Relaxed surfaces of Hf3Ni4As4 (Immm)

Miller indices refer to the conventional cell with roughly a = 13.0 Å, b = 6.7 Å, c = 3.9 Å. A slab's termination, or an adsorbate's site, needn't be the most stable one. Unless it was free, the lattice is the bulk crystal's, which may come from another functional.

A (110) slab with CO added as an adsorbate (16 As, 1 C, 12 Hf, 16 Ni and 1 O atoms), relaxed in r2SCAN with the first 22 atoms held:
46
Lattice="1.8688 7.2098 0 -7.4751 0 0 0 0 25.6989" pbc="T T F"
As -3.738 4.503 6.537
As 0 4.503 6.537
Hf -5.606 2.577 6.626
Hf -1.869 2.577 6.626
As -3.738 0.723 6.821
As 0 0.723 6.821
Ni -3.738 6.728 6.975
Ni 0 6.728 6.975
Hf -5.606 5.444 8.392
Hf -1.869 5.444 8.392
Ni -3.738 3.001 8.482
Ni 0 3.001 8.482
Ni -5.606 1.18 8.808
Ni -1.869 1.18 8.808
As -5.606 3.214 9.934
As -1.869 3.214 9.934
As -3.738 6.524 10.196
As 0 6.524 10.196
Hf -3.738 1.38 10.879
Hf 0 1.38 10.879
Ni -3.738 4.308 10.894
Ni 0 4.308 10.894
Ni -5.617 2.903 12.314
Ni -1.858 2.907 12.315
Hf -5.612 5.829 12.314
Hf -1.865 5.83 12.312
As -5.607 0.687 12.997
As -1.867 0.684 12.98
As -3.738 3.984 13.255
As -0.001 4.011 13.276
Ni -3.732 6.017 14.351
Ni -0.008 6.053 14.402
Ni -5.597 4.227 14.716
Ni -1.881 4.21 14.726
Hf -3.713 1.758 14.8
Hf -0.022 1.767 14.801
Ni -5.603 0.462 16.151
Ni -1.869 0.481 16.227
As -5.61 6.438 16.227
As -1.863 6.433 16.243
As -5.605 2.675 16.64
Hf -3.741 4.603 16.568
As -1.869 2.688 16.679
Hf 0.007 4.602 16.68
C 0.019 5.394 18.775
O 0.024 5.822 19.833

A (110) slab with CO added as an adsorbate (16 As, 1 C, 12 Hf, 16 Ni and 1 O atoms), relaxed in r2SCAN with the first 22 atoms held:
46
Lattice="1.8688 7.2098 0 -7.4751 0 0 0 0 25.6989" pbc="T T F"
As -3.738 4.503 6.537
As 0 4.503 6.537
Hf -5.606 2.577 6.626
Hf -1.869 2.577 6.626
As -3.738 0.723 6.821
As 0 0.723 6.821
Ni -3.738 6.728 6.975
Ni 0 6.728 6.975
Hf -5.606 5.444 8.392
Hf -1.869 5.444 8.392
Ni -3.738 3.001 8.482
Ni 0 3.001 8.482
Ni -5.606 1.18 8.808
Ni -1.869 1.18 8.808
As -5.606 3.214 9.934
As -1.869 3.214 9.934
As -3.738 6.524 10.196
As 0 6.524 10.196
Hf -3.738 1.38 10.879
Hf 0 1.38 10.879
Ni -3.738 4.308 10.894
Ni 0 4.308 10.894
Ni -5.564 2.912 12.322
Ni -1.911 2.897 12.317
Hf -5.621 5.837 12.308
Hf -1.847 5.841 12.347
As -5.589 0.681 12.934
As -1.837 0.686 13.085
As 0.008 3.922 13.214
As -3.745 4.077 13.252
Ni 0.039 5.889 14.322
Ni -3.815 6.107 14.448
Ni -5.594 4.192 14.746
Ni -1.883 4.182 14.675
Hf 0.215 1.795 14.839
Hf -3.84 1.898 14.777
Ni -1.813 0.512 15.743
As -1.871 6.487 15.777
As -5.582 6.373 16.204
Ni -5.581 0.54 16.352
As -1.828 2.611 16.55
As -5.565 2.807 16.773
Hf -3.522 4.663 16.81
Hf -0.132 4.653 16.793
C -1.966 5.196 18.168
O -0.887 5.342 18.742

A (110) slab (16 As, 12 Hf and 16 Ni atoms), relaxed in r2SCAN with the first 22 atoms held:
44
Lattice="1.8688 7.2098 0 -7.4751 0 0 0 0 25.6989" pbc="T T F"
As -3.738 4.503 6.537
As 0 4.503 6.537
Hf -5.606 2.577 6.626
Hf -1.869 2.577 6.626
As -3.738 0.723 6.821
As 0 0.723 6.821
Ni -3.738 6.728 6.975
Ni 0 6.728 6.975
Hf -5.606 5.444 8.392
Hf -1.869 5.444 8.392
Ni -3.738 3.001 8.482
Ni 0 3.001 8.482
Ni -5.606 1.18 8.808
Ni -1.869 1.18 8.808
As -5.606 3.214 9.934
As -1.869 3.214 9.934
As -3.738 6.524 10.196
As 0 6.524 10.196
Hf -3.738 1.38 10.879
Hf 0 1.38 10.879
Ni -3.738 4.308 10.894
Ni 0 4.308 10.894
Ni -5.592 2.899 12.288
Ni -1.88 2.914 12.297
Hf -5.617 5.82 12.337
Hf -1.856 5.835 12.347
As -5.632 0.689 12.99
As -1.845 0.691 12.981
As 0.003 3.943 13.287
As -3.739 3.994 13.259
Ni -3.791 6.048 14.397
Ni 0.061 6.043 14.404
Ni -5.599 4.176 14.676
Ni -1.877 4.183 14.673
Hf -3.718 1.715 14.798
Hf -0.031 1.635 14.902
As -1.855 6.393 15.944
Ni -5.645 0.367 16.397
Ni -1.83 0.435 16.412
As -5.601 2.664 16.613
As -1.878 2.768 16.643
Hf -3.874 4.703 16.577
Hf 0.139 4.698 16.576
As -5.614 6.616 17.333
